Relaxed structures from a DFT study of the reaction SiHSiH3(g) + H* → SiH2(SiH3)* (insertion in a surface bond) at a surface Si atom at a step's edge on H-covered Si(001)-2×1 with unrebonded SB steps

They can include metastable forms and reference structures, such as a clean host or a free molecule. Learned potentials proposed many of the starting structures, and made any amorphous part.

A slab (H104Si206), relaxed in r2SCAN+rVV10 with the first 128 atoms held:
310
Lattice="15.3748 0 0 0 30.7495 0 0 0 27.5" pbc="T T F"
H 1.922 0.789 6
H 5.766 0.789 6
H 9.609 0.789 6
H 13.453 0.789 6
H 1.922 3.055 6
H 5.766 3.055 6
H 9.609 3.055 6
H 13.453 3.055 6
H 1.922 4.633 6
H 5.766 4.633 6
H 9.609 4.633 6
H 13.453 4.633 6
H 1.922 6.899 6
H 5.766 6.899 6
H 9.609 6.899 6
H 13.453 6.899 6
H 1.922 8.476 6
H 5.766 8.476 6
H 9.609 8.476 6
H 13.453 8.476 6
H 1.922 10.742 6
H 5.766 10.742 6
H 9.609 10.742 6
H 13.453 10.742 6
H 1.922 12.32 6
H 5.766 12.32 6
H 9.609 12.32 6
H 13.453 12.32 6
H 1.922 14.586 6
H 5.766 14.586 6
H 9.609 14.586 6
H 13.453 14.586 6
H 1.922 16.164 6
H 5.766 16.164 6
H 9.609 16.164 6
H 13.453 16.164 6
H 1.922 18.43 6
H 5.766 18.43 6
H 9.609 18.43 6
H 13.453 18.43 6
H 1.922 20.007 6
H 5.766 20.007 6
H 9.609 20.007 6
H 13.453 20.007 6
H 1.922 22.273 6
H 5.766 22.273 6
H 9.609 22.273 6
H 13.453 22.273 6
H 1.922 23.851 6
H 5.766 23.851 6
H 9.609 23.851 6
H 13.453 23.851 6
H 1.922 26.117 6
H 5.766 26.117 6
H 9.609 26.117 6
H 13.453 26.117 6
H 1.922 27.695 6
H 5.766 27.695 6
H 9.609 27.695 6
H 13.453 27.695 6
H 1.922 29.961 6
H 5.766 29.961 6
H 9.609 29.961 6
H 13.453 29.961 6
Si 1.922 1.922 6.968
Si 5.766 1.922 6.968
Si 9.609 1.922 6.968
Si 13.453 1.922 6.968
Si 1.922 5.766 6.968
Si 5.766 5.766 6.968
Si 9.609 5.766 6.968
Si 13.453 5.766 6.968
Si 1.922 9.609 6.968
Si 5.766 9.609 6.968
Si 9.609 9.609 6.968
Si 13.453 9.609 6.968
Si 1.922 13.453 6.968
Si 5.766 13.453 6.968
Si 9.609 13.453 6.968
Si 13.453 13.453 6.968
Si 1.922 17.297 6.968
Si 5.766 17.297 6.968
Si 9.609 17.297 6.968
Si 13.453 17.297 6.968
Si 1.922 21.14 6.968
Si 5.766 21.14 6.968
Si 9.609 21.14 6.968
Si 13.453 21.14 6.968
Si 1.922 24.984 6.968
Si 5.766 24.984 6.968
Si 9.609 24.984 6.968
Si 13.453 24.984 6.968
Si 1.922 28.828 6.968
Si 5.766 28.828 6.968
Si 9.609 28.828 6.968
Si 13.453 28.828 6.968
Si 0 1.922 8.327
Si 3.844 1.922 8.327
Si 7.687 1.922 8.327
Si 11.531 1.922 8.327
Si 0 5.766 8.327
Si 3.844 5.766 8.327
Si 7.687 5.766 8.327
Si 11.531 5.766 8.327
Si 0 9.609 8.327
Si 3.844 9.609 8.327
Si 7.687 9.609 8.327
Si 11.531 9.609 8.327
Si 0 13.453 8.327
Si 3.844 13.453 8.327
Si 7.687 13.453 8.327
Si 11.531 13.453 8.327
Si 0 17.297 8.327
Si 3.844 17.297 8.327
Si 7.687 17.297 8.327
Si 11.531 17.297 8.327
Si 0 21.14 8.327
Si 3.844 21.14 8.327
Si 7.687 21.14 8.327
Si 11.531 21.14 8.327
Si 0 24.984 8.327
Si 3.844 24.984 8.327
Si 7.687 24.984 8.327
Si 11.531 24.984 8.327
Si 0 28.828 8.327
Si 3.844 28.828 8.327
Si 7.687 28.828 8.327
Si 11.531 28.828 8.327
Si 0.001 0.002 9.624
Si 3.844 0.002 9.624
Si 7.688 0.001 9.624
Si 11.532 0.001 9.624
Si 0.006 7.685 9.623
Si 3.848 7.686 9.625
Si 7.691 7.685 9.625
Si 11.538 7.684 9.621
Si 0.003 3.843 9.744
Si 3.842 3.842 9.742
Si 7.689 3.842 9.743
Si 11.536 3.841 9.741
Si 3.866 11.513 9.72
Si 7.67 11.513 9.719
Si 11.544 11.514 9.72
Si 15.358 11.514 9.716
Si 3.853 15.375 9.68
Si 7.667 15.37 9.69
Si 11.535 15.367 9.698
Si 15.347 15.372 9.686
Si 3.876 19.22 9.681
Si 7.652 19.219 9.681
Si 11.567 19.22 9.679
Si 15.341 19.219 9.681
Si 3.864 23.066 9.686
Si 7.667 23.066 9.686
Si 11.552 23.066 9.685
Si 15.355 23.066 9.686
Si 3.861 26.924 9.714
Si 7.67 26.924 9.714
Si 11.549 26.924 9.713
Si 15.358 26.924 9.714
Si 1.922 0.021 10.932
Si 5.766 0.005 10.932
Si 9.61 0.017 10.932
Si 13.454 0.006 10.932
Si 1.927 7.667 10.933
Si 5.77 7.684 10.936
Si 9.618 7.654 10.926
Si 13.46 7.678 10.929
Si 9.611 19.219 10.947
Si 1.915 15.331 10.992
Si 9.594 15.302 11.027
Si 1.921 19.22 10.953
Si 1.922 23.111 10.994
Si 9.61 23.11 10.991
Si 9.61 26.994 11.05
Si 5.763 3.837 11.144
Si 9.616 3.831 11.144
Si 13.457 3.84 11.149
Si 1.923 11.444 11.054
Si 9.606 11.432 11.065
Si 13.452 11.519 11.142
Si 5.754 15.403 11.084
Si 13.445 15.387 11.101
Si 5.763 19.227 11.122
Si 13.454 19.222 11.123
Si 5.765 23.056 11.099
Si 13.454 23.053 11.099
Si 5.765 26.921 11.139
Si 13.454 26.92 11.139
Si 1.922 26.994 11.052
Si 1.924 3.843 11.153
Si 5.772 11.522 11.155
Si 1.915 13.386 12.332
Si 1.92 17.289 12.268
Si 9.61 17.29 12.262
Si 1.922 21.152 12.268
Si 9.61 21.152 12.265
Si 1.923 25.056 12.334
Si 9.611 25.056 12.331
Si 1.923 1.831 12.416
Si 5.766 1.824 12.41
Si 9.611 1.826 12.414
Si 13.454 1.824 12.411
Si 9.624 5.837 12.402
Si 1.927 5.855 12.415
Si 5.763 5.851 12.4
Si 13.461 5.857 12.407
Si 1.93 9.487 12.402
Si 5.779 9.499 12.426
Si 9.622 9.468 12.399
Si 13.462 9.498 12.402
Si 9.587 13.343 12.393
Si 1.922 28.949 12.399
Si 5.766 28.935 12.408
Si 9.61 28.947 12.4
Si 13.454 28.934 12.407
Si 5.753 13.512 12.482
Si 13.445 13.483 12.499
Si 5.76 17.306 12.517
Si 13.453 17.299 12.519
Si 13.454 21.146 12.52
Si 5.765 21.15 12.521
Si 5.766 24.96 12.495
Si 13.454 24.958 12.494
Si 0 1.21 13.629
Si 3.845 1.21 13.628
Si 7.687 1.21 13.627
Si 11.533 1.208 13.628
Si 7.696 6.432 13.606
Si 0.005 6.475 13.627
Si 3.85 6.472 13.628
Si 11.539 6.464 13.623
Si 7.708 8.83 13.611
Si 0.007 8.887 13.623
Si 3.85 8.884 13.63
Si 11.546 8.873 13.619
Si 0.001 29.548 13.624
Si 3.844 29.548 13.624
Si 7.688 29.548 13.623
Si 11.532 29.547 13.624
Si 7.797 17.351 13.747
Si 0.066 13.484 13.769
Si 3.766 13.489 13.763
Si 7.709 13.531 13.805
Si 11.462 13.48 13.793
Si 0.109 17.301 13.76
Si 3.731 17.301 13.761
Si 11.421 17.31 13.756
Si 0.111 21.142 13.76
Si 3.733 21.143 13.761
Si 11.421 21.148 13.759
Si 7.799 21.165 13.758
Si 0.072 24.959 13.768
Si 3.773 24.96 13.768
Si 7.76 24.973 13.766
Si 11.462 24.963 13.765
H 0.084 12.267 14.64
H 3.754 12.267 14.626
H 0.088 26.177 14.638
H 3.755 26.177 14.639
H 7.778 26.199 14.624
H 11.444 26.183 14.633
H 11.479 12.276 14.683
H 3.848 1.739 15.025
H 7.686 1.739 15.023
H 11.534 1.738 15.024
H 15.372 1.738 15.025
H 0 5.946 15.024
H 3.854 5.94 15.023
H 7.693 5.912 15.005
H 11.539 5.934 15.019
H 7.755 9.281 15.03
H 0.009 9.416 15.018
H 3.834 9.41 15.027
H 11.552 9.397 15.015
Si 0.713 15.392 14.996
Si 3.124 15.391 14.997
Si 10.814 15.406 14.994
Si 8.407 15.457 14.971
Si 0.717 19.222 14.978
Si 3.124 19.222 14.979
Si 10.813 19.23 14.977
Si 8.406 19.254 14.978
Si 0.716 23.052 14.996
Si 3.127 23.053 14.996
Si 8.405 23.071 14.995
Si 10.816 23.058 14.994
H 0.009 29.018 15.019
H 3.836 29.018 15.019
H 7.695 29.02 15.019
H 11.524 29.017 15.019
H 6.281 11.044 15.296
Si 7.164 12.187 15.647
H 9.873 10.607 16.191
H 0.175 15.411 16.389
H 3.662 15.406 16.389
H 11.335 15.433 16.392
H 7.876 15.456 16.367
H 0.18 19.222 16.371
H 3.661 19.221 16.372
H 7.865 19.239 16.369
H 11.351 19.227 16.37
H 0.179 23.034 16.388
H 3.663 23.034 16.389
H 7.868 23.043 16.387
H 11.353 23.038 16.387
H 6.332 13.124 16.458
Si 9.012 11.561 16.931
H 9.806 12.783 17.233
H 8.589 10.937 18.212

A slab (H104Si206), relaxed in r2SCAN+rVV10 with the first 128 atoms held:
310
Lattice="15.3748 0 0 0 30.7495 0 0 0 27.5" pbc="T T F"
H 1.922 0.789 6
H 5.766 0.789 6
H 9.609 0.789 6
H 13.453 0.789 6
H 1.922 3.055 6
H 5.766 3.055 6
H 9.609 3.055 6
H 13.453 3.055 6
H 1.922 4.633 6
H 5.766 4.633 6
H 9.609 4.633 6
H 13.453 4.633 6
H 1.922 6.899 6
H 5.766 6.899 6
H 9.609 6.899 6
H 13.453 6.899 6
H 1.922 8.476 6
H 5.766 8.476 6
H 9.609 8.476 6
H 13.453 8.476 6
H 1.922 10.742 6
H 5.766 10.742 6
H 9.609 10.742 6
H 13.453 10.742 6
H 1.922 12.32 6
H 5.766 12.32 6
H 9.609 12.32 6
H 13.453 12.32 6
H 1.922 14.586 6
H 5.766 14.586 6
H 9.609 14.586 6
H 13.453 14.586 6
H 1.922 16.164 6
H 5.766 16.164 6
H 9.609 16.164 6
H 13.453 16.164 6
H 1.922 18.43 6
H 5.766 18.43 6
H 9.609 18.43 6
H 13.453 18.43 6
H 1.922 20.007 6
H 5.766 20.007 6
H 9.609 20.007 6
H 13.453 20.007 6
H 1.922 22.273 6
H 5.766 22.273 6
H 9.609 22.273 6
H 13.453 22.273 6
H 1.922 23.851 6
H 5.766 23.851 6
H 9.609 23.851 6
H 13.453 23.851 6
H 1.922 26.117 6
H 5.766 26.117 6
H 9.609 26.117 6
H 13.453 26.117 6
H 1.922 27.695 6
H 5.766 27.695 6
H 9.609 27.695 6
H 13.453 27.695 6
H 1.922 29.961 6
H 5.766 29.961 6
H 9.609 29.961 6
H 13.453 29.961 6
Si 1.922 1.922 6.968
Si 5.766 1.922 6.968
Si 9.609 1.922 6.968
Si 13.453 1.922 6.968
Si 1.922 5.766 6.968
Si 5.766 5.766 6.968
Si 9.609 5.766 6.968
Si 13.453 5.766 6.968
Si 1.922 9.609 6.968
Si 5.766 9.609 6.968
Si 9.609 9.609 6.968
Si 13.453 9.609 6.968
Si 1.922 13.453 6.968
Si 5.766 13.453 6.968
Si 9.609 13.453 6.968
Si 13.453 13.453 6.968
Si 1.922 17.297 6.968
Si 5.766 17.297 6.968
Si 9.609 17.297 6.968
Si 13.453 17.297 6.968
Si 1.922 21.14 6.968
Si 5.766 21.14 6.968
Si 9.609 21.14 6.968
Si 13.453 21.14 6.968
Si 1.922 24.984 6.968
Si 5.766 24.984 6.968
Si 9.609 24.984 6.968
Si 13.453 24.984 6.968
Si 1.922 28.828 6.968
Si 5.766 28.828 6.968
Si 9.609 28.828 6.968
Si 13.453 28.828 6.968
Si 0 1.922 8.327
Si 3.844 1.922 8.327
Si 7.687 1.922 8.327
Si 11.531 1.922 8.327
Si 0 5.766 8.327
Si 3.844 5.766 8.327
Si 7.687 5.766 8.327
Si 11.531 5.766 8.327
Si 0 9.609 8.327
Si 3.844 9.609 8.327
Si 7.687 9.609 8.327
Si 11.531 9.609 8.327
Si 0 13.453 8.327
Si 3.844 13.453 8.327
Si 7.687 13.453 8.327
Si 11.531 13.453 8.327
Si 0 17.297 8.327
Si 3.844 17.297 8.327
Si 7.687 17.297 8.327
Si 11.531 17.297 8.327
Si 0 21.14 8.327
Si 3.844 21.14 8.327
Si 7.687 21.14 8.327
Si 11.531 21.14 8.327
Si 0 24.984 8.327
Si 3.844 24.984 8.327
Si 7.687 24.984 8.327
Si 11.531 24.984 8.327
Si 0 28.828 8.327
Si 3.844 28.828 8.327
Si 7.687 28.828 8.327
Si 11.531 28.828 8.327
Si 0 0.002 9.624
Si 3.843 0.001 9.624
Si 7.687 0.001 9.624
Si 11.531 0.002 9.624
Si 3.836 7.684 9.621
Si 7.683 7.685 9.625
Si 11.526 7.686 9.625
Si 15.367 7.685 9.623
Si 3.837 3.841 9.74
Si 7.687 3.842 9.742
Si 11.532 3.841 9.741
Si 15.373 3.843 9.744
Si 3.864 11.514 9.719
Si 7.672 11.513 9.721
Si 11.541 11.513 9.722
Si 15.356 11.514 9.717
Si 3.876 15.368 9.695
Si 7.671 15.37 9.691
Si 11.556 15.373 9.685
Si 15.36 15.372 9.686
Si 3.877 19.22 9.68
Si 7.654 19.22 9.68
Si 11.57 19.221 9.679
Si 15.343 19.219 9.682
Si 3.864 23.066 9.686
Si 7.668 23.066 9.686
Si 11.553 23.066 9.685
Si 15.356 23.066 9.686
Si 3.86 26.924 9.714
Si 7.67 26.924 9.714
Si 11.549 26.924 9.713
Si 15.358 26.924 9.714
Si 1.921 0.019 10.932
Si 5.765 0.002 10.932
Si 9.609 0.019 10.932
Si 13.453 0.007 10.932
Si 1.913 7.662 10.927
Si 5.755 7.671 10.927
Si 9.604 7.666 10.935
Si 13.446 7.682 10.934
Si 9.614 19.23 10.945
Si 1.928 15.328 10.994
Si 9.616 15.334 10.994
Si 1.923 19.219 10.954
Si 1.923 23.11 10.994
Si 9.611 23.115 10.991
Si 9.61 26.997 11.049
Si 5.758 3.83 11.139
Si 9.612 3.835 11.145
Si 1.922 11.443 11.053
Si 9.604 11.444 11.073
Si 13.449 11.521 11.145
Si 5.779 15.368 11.123
Si 13.458 15.392 11.098
Si 5.764 19.222 11.119
Si 13.456 19.224 11.124
Si 5.766 23.053 11.098
Si 13.455 23.055 11.098
Si 5.765 26.919 11.139
Si 13.454 26.921 11.139
Si 1.922 26.993 11.052
Si 1.917 3.839 11.15
Si 13.451 3.842 11.15
Si 5.769 11.508 11.153
Si 1.93 13.384 12.335
Si 9.623 13.397 12.346
Si 1.925 17.287 12.269
Si 9.616 17.303 12.259
Si 1.924 21.151 12.268
Si 9.612 21.16 12.265
Si 1.923 25.055 12.334
Si 9.611 25.06 12.33
Si 1.921 1.829 12.416
Si 5.764 1.821 12.409
Si 9.609 1.829 12.415
Si 13.452 1.825 12.411
Si 5.749 5.841 12.393
Si 9.612 5.842 12.403
Si 1.912 5.85 12.41
Si 13.447 5.861 12.41
Si 1.911 9.482 12.392
Si 5.75 9.484 12.411
Si 9.594 9.478 12.418
Si 13.443 9.502 12.411
Si 1.921 28.948 12.399
Si 5.765 28.933 12.408
Si 9.609 28.949 12.399
Si 13.453 28.935 12.407
Si 5.786 13.454 12.539
Si 13.46 13.491 12.495
Si 5.765 17.302 12.516
Si 13.457 17.302 12.52
Si 5.767 21.146 12.52
Si 13.456 21.148 12.521
Si 5.766 24.958 12.494
Si 13.455 24.959 12.494
Si 3.843 1.209 13.628
Si 7.686 1.21 13.627
Si 11.531 1.21 13.628
Si 15.373 1.21 13.629
Si 7.675 6.424 13.602
Si 3.836 6.46 13.62
Si 11.525 6.469 13.628
Si 15.368 6.475 13.627
Si 7.664 8.82 13.609
Si 3.823 8.868 13.618
Si 11.522 8.881 13.632
Si 15.367 8.886 13.623
Si 0 29.548 13.624
Si 3.842 29.547 13.624
Si 7.688 29.548 13.623
Si 11.53 29.548 13.624
Si 7.799 17.365 13.74
Si 0.078 13.484 13.768
Si 3.772 13.474 13.783
Si 7.798 13.519 13.807
Si 11.475 13.502 13.778
Si 0.114 17.3 13.761
Si 3.736 17.299 13.762
Si 11.424 17.316 13.757
Si 0.113 21.142 13.761
Si 3.735 21.141 13.761
Si 7.801 21.171 13.757
Si 11.423 21.154 13.758
Si 0.073 24.959 13.768
Si 3.774 24.958 13.768
Si 7.76 24.978 13.765
Si 11.462 24.967 13.765
H 0.091 12.266 14.639
H 11.475 12.286 14.649
H 0.09 26.176 14.639
H 3.757 26.176 14.639
H 7.776 26.205 14.621
H 11.446 26.187 14.632
H 3.725 12.257 14.653
H 3.847 1.738 15.024
H 7.683 1.74 15.023
H 11.533 1.739 15.025
H 15.371 1.738 15.025
H 3.841 5.93 15.016
H 7.672 5.905 15.002
H 11.527 5.935 15.022
H 15.367 5.945 15.023
H 7.63 9.26 15.031
H 0.007 9.415 15.018
H 3.792 9.384 15.016
H 11.522 9.406 15.029
Si 0.72 15.39 14.997
Si 3.132 15.39 15.002
Si 10.812 15.415 14.995
Si 8.402 15.474 14.961
Si 0.721 19.221 14.979
Si 3.128 19.22 14.979
Si 10.816 19.236 14.977
Si 8.411 19.262 14.976
Si 0.718 23.051 14.996
Si 3.129 23.051 14.996
Si 8.406 23.076 14.995
Si 10.817 23.063 14.995
H 0.007 29.018 15.019
H 3.835 29.017 15.019
H 7.695 29.02 15.019
H 11.523 29.018 15.019
H 9.142 10.964 15.28
Si 8.275 12.116 15.635
H 5.459 10.689 15.935
H 0.182 15.407 16.39
H 3.667 15.412 16.395
H 11.338 15.438 16.391
H 7.854 15.463 16.35
H 0.183 19.22 16.372
H 3.664 19.221 16.372
H 7.868 19.242 16.366
H 11.355 19.234 16.369
H 0.182 23.032 16.389
H 3.666 23.032 16.388
H 7.868 23.047 16.387
H 11.354 23.042 16.387
H 9.094 12.983 16.534
Si 6.343 11.51 16.796
H 5.619 12.753 17.171
H 6.661 10.747 18.03

A slab (H104Si206), relaxed in r2SCAN+rVV10 with the first 128 atoms held:
310
Lattice="15.3748 0 0 0 30.7495 0 0 0 27.5" pbc="T T F"
H 1.922 0.789 6
H 5.766 0.789 6
H 9.609 0.789 6
H 13.453 0.789 6
H 1.922 3.055 6
H 5.766 3.055 6
H 9.609 3.055 6
H 13.453 3.055 6
H 1.922 4.633 6
H 5.766 4.633 6
H 9.609 4.633 6
H 13.453 4.633 6
H 1.922 6.899 6
H 5.766 6.899 6
H 9.609 6.899 6
H 13.453 6.899 6
H 1.922 8.476 6
H 5.766 8.476 6
H 9.609 8.476 6
H 13.453 8.476 6
H 1.922 10.742 6
H 5.766 10.742 6
H 9.609 10.742 6
H 13.453 10.742 6
H 1.922 12.32 6
H 5.766 12.32 6
H 9.609 12.32 6
H 13.453 12.32 6
H 1.922 14.586 6
H 5.766 14.586 6
H 9.609 14.586 6
H 13.453 14.586 6
H 1.922 16.164 6
H 5.766 16.164 6
H 9.609 16.164 6
H 13.453 16.164 6
H 1.922 18.43 6
H 5.766 18.43 6
H 9.609 18.43 6
H 13.453 18.43 6
H 1.922 20.007 6
H 5.766 20.007 6
H 9.609 20.007 6
H 13.453 20.007 6
H 1.922 22.273 6
H 5.766 22.273 6
H 9.609 22.273 6
H 13.453 22.273 6
H 1.922 23.851 6
H 5.766 23.851 6
H 9.609 23.851 6
H 13.453 23.851 6
H 1.922 26.117 6
H 5.766 26.117 6
H 9.609 26.117 6
H 13.453 26.117 6
H 1.922 27.695 6
H 5.766 27.695 6
H 9.609 27.695 6
H 13.453 27.695 6
H 1.922 29.961 6
H 5.766 29.961 6
H 9.609 29.961 6
H 13.453 29.961 6
Si 1.922 1.922 6.968
Si 5.766 1.922 6.968
Si 9.609 1.922 6.968
Si 13.453 1.922 6.968
Si 1.922 5.766 6.968
Si 5.766 5.766 6.968
Si 9.609 5.766 6.968
Si 13.453 5.766 6.968
Si 1.922 9.609 6.968
Si 5.766 9.609 6.968
Si 9.609 9.609 6.968
Si 13.453 9.609 6.968
Si 1.922 13.453 6.968
Si 5.766 13.453 6.968
Si 9.609 13.453 6.968
Si 13.453 13.453 6.968
Si 1.922 17.297 6.968
Si 5.766 17.297 6.968
Si 9.609 17.297 6.968
Si 13.453 17.297 6.968
Si 1.922 21.14 6.968
Si 5.766 21.14 6.968
Si 9.609 21.14 6.968
Si 13.453 21.14 6.968
Si 1.922 24.984 6.968
Si 5.766 24.984 6.968
Si 9.609 24.984 6.968
Si 13.453 24.984 6.968
Si 1.922 28.828 6.968
Si 5.766 28.828 6.968
Si 9.609 28.828 6.968
Si 13.453 28.828 6.968
Si 0 1.922 8.327
Si 3.844 1.922 8.327
Si 7.687 1.922 8.327
Si 11.531 1.922 8.327
Si 0 5.766 8.327
Si 3.844 5.766 8.327
Si 7.687 5.766 8.327
Si 11.531 5.766 8.327
Si 0 9.609 8.327
Si 3.844 9.609 8.327
Si 7.687 9.609 8.327
Si 11.531 9.609 8.327
Si 0 13.453 8.327
Si 3.844 13.453 8.327
Si 7.687 13.453 8.327
Si 11.531 13.453 8.327
Si 0 17.297 8.327
Si 3.844 17.297 8.327
Si 7.687 17.297 8.327
Si 11.531 17.297 8.327
Si 0 21.14 8.327
Si 3.844 21.14 8.327
Si 7.687 21.14 8.327
Si 11.531 21.14 8.327
Si 0 24.984 8.327
Si 3.844 24.984 8.327
Si 7.687 24.984 8.327
Si 11.531 24.984 8.327
Si 0 28.828 8.327
Si 3.844 28.828 8.327
Si 7.687 28.828 8.327
Si 11.531 28.828 8.327
Si 0 0.002 9.624
Si 3.843 0.001 9.624
Si 7.687 0.001 9.624
Si 11.531 0.002 9.624
Si 3.836 7.684 9.621
Si 7.683 7.685 9.625
Si 11.526 7.686 9.625
Si 15.368 7.685 9.623
Si 3.837 3.841 9.74
Si 7.687 3.842 9.742
Si 11.532 3.841 9.741
Si 15.373 3.843 9.744
Si 3.864 11.514 9.719
Si 7.672 11.513 9.721
Si 11.541 11.513 9.722
Si 15.356 11.514 9.717
Si 3.876 15.368 9.695
Si 7.671 15.37 9.691
Si 11.556 15.373 9.685
Si 15.36 15.372 9.686
Si 3.877 19.22 9.68
Si 7.654 19.22 9.68
Si 11.57 19.221 9.679
Si 15.343 19.219 9.682
Si 3.864 23.066 9.686
Si 7.668 23.066 9.686
Si 11.553 23.066 9.685
Si 15.356 23.066 9.686
Si 3.861 26.924 9.714
Si 7.67 26.924 9.714
Si 11.549 26.924 9.713
Si 15.358 26.924 9.714
Si 1.921 0.019 10.932
Si 5.765 0.002 10.932
Si 9.609 0.019 10.932
Si 13.453 0.007 10.932
Si 1.914 7.662 10.928
Si 5.756 7.67 10.926
Si 9.604 7.666 10.935
Si 13.447 7.682 10.933
Si 9.614 19.23 10.946
Si 1.928 15.328 10.994
Si 9.616 15.334 10.994
Si 1.924 19.219 10.954
Si 1.923 23.11 10.994
Si 9.611 23.115 10.991
Si 9.61 26.997 11.049
Si 5.758 3.83 11.139
Si 9.612 3.834 11.145
Si 1.922 11.443 11.053
Si 9.604 11.444 11.074
Si 13.449 11.521 11.144
Si 5.779 15.368 11.123
Si 13.459 15.392 11.097
Si 5.764 19.222 11.119
Si 13.456 19.224 11.124
Si 5.766 23.053 11.098
Si 13.455 23.055 11.098
Si 5.765 26.919 11.139
Si 13.454 26.921 11.139
Si 1.922 26.993 11.052
Si 1.917 3.839 11.15
Si 13.451 3.842 11.15
Si 5.769 11.508 11.153
Si 1.93 13.384 12.335
Si 9.622 13.397 12.346
Si 1.926 17.287 12.269
Si 9.616 17.303 12.259
Si 1.924 21.151 12.268
Si 9.612 21.16 12.265
Si 1.923 25.055 12.334
Si 9.611 25.06 12.33
Si 1.921 1.829 12.416
Si 5.764 1.82 12.409
Si 9.609 1.829 12.415
Si 13.452 1.825 12.411
Si 5.749 5.841 12.393
Si 9.612 5.842 12.403
Si 1.912 5.85 12.41
Si 13.448 5.86 12.41
Si 1.911 9.482 12.393
Si 5.75 9.483 12.41
Si 9.594 9.478 12.419
Si 13.443 9.502 12.411
Si 1.921 28.948 12.399
Si 5.765 28.933 12.408
Si 9.609 28.949 12.399
Si 13.453 28.935 12.407
Si 5.786 13.454 12.539
Si 13.46 13.491 12.494
Si 5.765 17.302 12.517
Si 13.457 17.302 12.52
Si 5.767 21.146 12.52
Si 13.456 21.148 12.52
Si 5.766 24.958 12.494
Si 13.455 24.959 12.494
Si 3.843 1.208 13.628
Si 7.686 1.21 13.627
Si 11.531 1.21 13.628
Si 15.373 1.21 13.629
Si 7.675 6.423 13.602
Si 3.836 6.46 13.62
Si 11.525 6.469 13.628
Si 15.368 6.475 13.627
Si 7.663 8.819 13.608
Si 3.824 8.869 13.618
Si 11.523 8.881 13.632
Si 15.367 8.886 13.623
Si 0 29.548 13.624
Si 3.842 29.547 13.624
Si 7.687 29.548 13.623
Si 11.53 29.548 13.624
Si 7.799 17.364 13.741
Si 0.078 13.484 13.768
Si 3.773 13.474 13.784
Si 7.797 13.519 13.807
Si 11.475 13.503 13.777
Si 0.114 17.3 13.761
Si 3.736 17.299 13.762
Si 11.424 17.317 13.756
Si 0.113 21.142 13.761
Si 3.735 21.141 13.761
Si 7.801 21.171 13.757
Si 11.423 21.154 13.758
Si 0.073 24.959 13.768
Si 3.774 24.958 13.768
Si 7.76 24.977 13.765
Si 11.463 24.967 13.765
H 0.09 12.266 14.639
H 11.478 12.287 14.649
H 0.09 26.176 14.639
H 3.757 26.176 14.639
H 7.776 26.205 14.621
H 11.446 26.188 14.631
H 3.726 12.258 14.655
H 3.847 1.738 15.024
H 7.683 1.74 15.023
H 11.533 1.739 15.025
H 15.371 1.738 15.025
H 3.841 5.93 15.016
H 7.672 5.904 15.002
H 11.527 5.935 15.022
H 15.367 5.945 15.023
H 7.627 9.258 15.031
H 0.007 9.416 15.018
H 3.796 9.385 15.017
H 11.523 9.406 15.029
Si 0.72 15.391 14.997
Si 3.132 15.39 15.002
Si 10.813 15.415 14.994
Si 8.403 15.474 14.962
Si 0.721 19.221 14.979
Si 3.128 19.22 14.979
Si 10.817 19.237 14.977
Si 8.411 19.262 14.976
Si 0.718 23.051 14.996
Si 3.129 23.051 14.996
Si 8.406 23.076 14.995
Si 10.817 23.063 14.995
H 0.007 29.018 15.019
H 3.835 29.017 15.019
H 7.695 29.02 15.019
H 11.523 29.018 15.019
H 9.152 10.96 15.256
Si 8.285 12.107 15.625
H 5.452 10.708 15.967
H 0.182 15.408 16.389
H 3.666 15.412 16.395
H 11.339 15.438 16.39
H 7.857 15.463 16.352
H 0.183 19.22 16.372
H 3.665 19.221 16.372
H 7.868 19.242 16.367
H 11.355 19.234 16.369
H 0.182 23.033 16.389
H 3.666 23.033 16.388
H 7.868 23.047 16.387
H 11.354 23.042 16.387
H 9.114 12.971 16.519
Si 6.381 11.484 16.822
H 5.689 12.723 17.268
H 6.733 10.673 18.016
